Relaxed point defects in In3Al5O12 (Ia-3d)

Each is one defect in a periodic cell, named by the atoms that it adds and removes. Nearby atoms may have rearranged, and its site needn't be the most stable one. Unless it was free, the lattice is the bulk crystal's, which may come from another functional.

One O vacancy (Al20In12O47), relaxed in r2SCAN:
79
Lattice="5.9168 5.9168 -5.9168 5.9168 5.9168 5.9168 5.9168 -5.9168 5.9168" pbc="T T T"
O 7.089 3.532 -3.269
In 7.264 5.968 -3.044
Al 8.864 2.978 -2.938
O 9.187 4.745 -2.331
O 5.399 5.131 -1.597
In 5.915 2.96 -1.455
O 8.279 2.61 -1.151
O 3.513 3.243 -1.162
O 9.47 8.555 -1.182
O 7.633 6.29 -0.66
O 11.253 4.18 -0.354
Al 5.925 0.014 0.022
In 2.962 1.489 0.038
Al 8.907 1.489 0.046
In 8.852 4.458 -0.022
Al 8.835 7.4 -0.019
O 5.325 1.796 0.346
O 11.254 10.064 0.34
O 6.599 4.163 0.414
O 1.745 -0.337 0.518
O 7.698 0.353 0.632
O 10.029 6.258 0.587
O 9.573 2.628 1.205
Al 5.951 2.957 1.5
In 11.867 3.125 1.503
Al 11.828 8.865 1.495
O 5.582 -0.593 1.799
O 12.174 5.351 1.769
O 3.263 1.196 2.32
O 8.548 4.731 2.338
O 9.241 -1.188 2.35
O 7.137 2.326 2.63
O 4.74 3.539 2.626
O 10.63 8.24 2.622
Al 7.398 5.915 2.91
Al 4.403 0.011 2.961
In 7.423 0.018 2.957
Al 10.439 -0.046 3.001
Al 8.909 2.962 2.962
In 10.342 5.943 2.983
Al 13.318 5.95 2.969
Al 8.862 8.86 2.969
O 7.092 -2.366 3.317
O 13.007 2.484 3.285
O 10.64 3.65 3.336
O 9.292 1.189 3.527
O 14.489 4.788 3.585
O 8.504 7.09 3.582
O 5.557 0.645 4.137
O 6.226 5.299 4.065
O 12.174 6.535 4.158
In 5.899 2.912 4.434
Al 5.909 -2.979 4.469
Al 11.815 2.986 4.458
O 8.273 3.282 4.737
O 7.717 -0.299 5.274
O 10.068 5.603 5.333
O 16.008 6.238 5.417
O 11.182 1.774 5.565
O 12.446 4.151 5.612
O 6.437 -4.161 5.694
Al 5.95 5.854 5.781
Al 8.891 -1.46 5.9
Al 5.905 0.03 5.897
Al 11.823 -0.009 5.935
In 8.891 1.495 5.927
Al 8.889 4.439 5.906
In 14.788 4.442 5.943
O 6.517 1.778 6.254
O 10.05 -0.34 6.611
O 8.254 -2.567 7.104
O 14.172 2.622 7.106
O 9.502 3.329 7.122
In 11.828 2.97 7.416
O 12.182 0.662 7.669
O 8.523 1.219 8.247
In 10.342 0.015 8.825
Al 8.874 -2.927 8.874
O 10.638 2.32 9.246
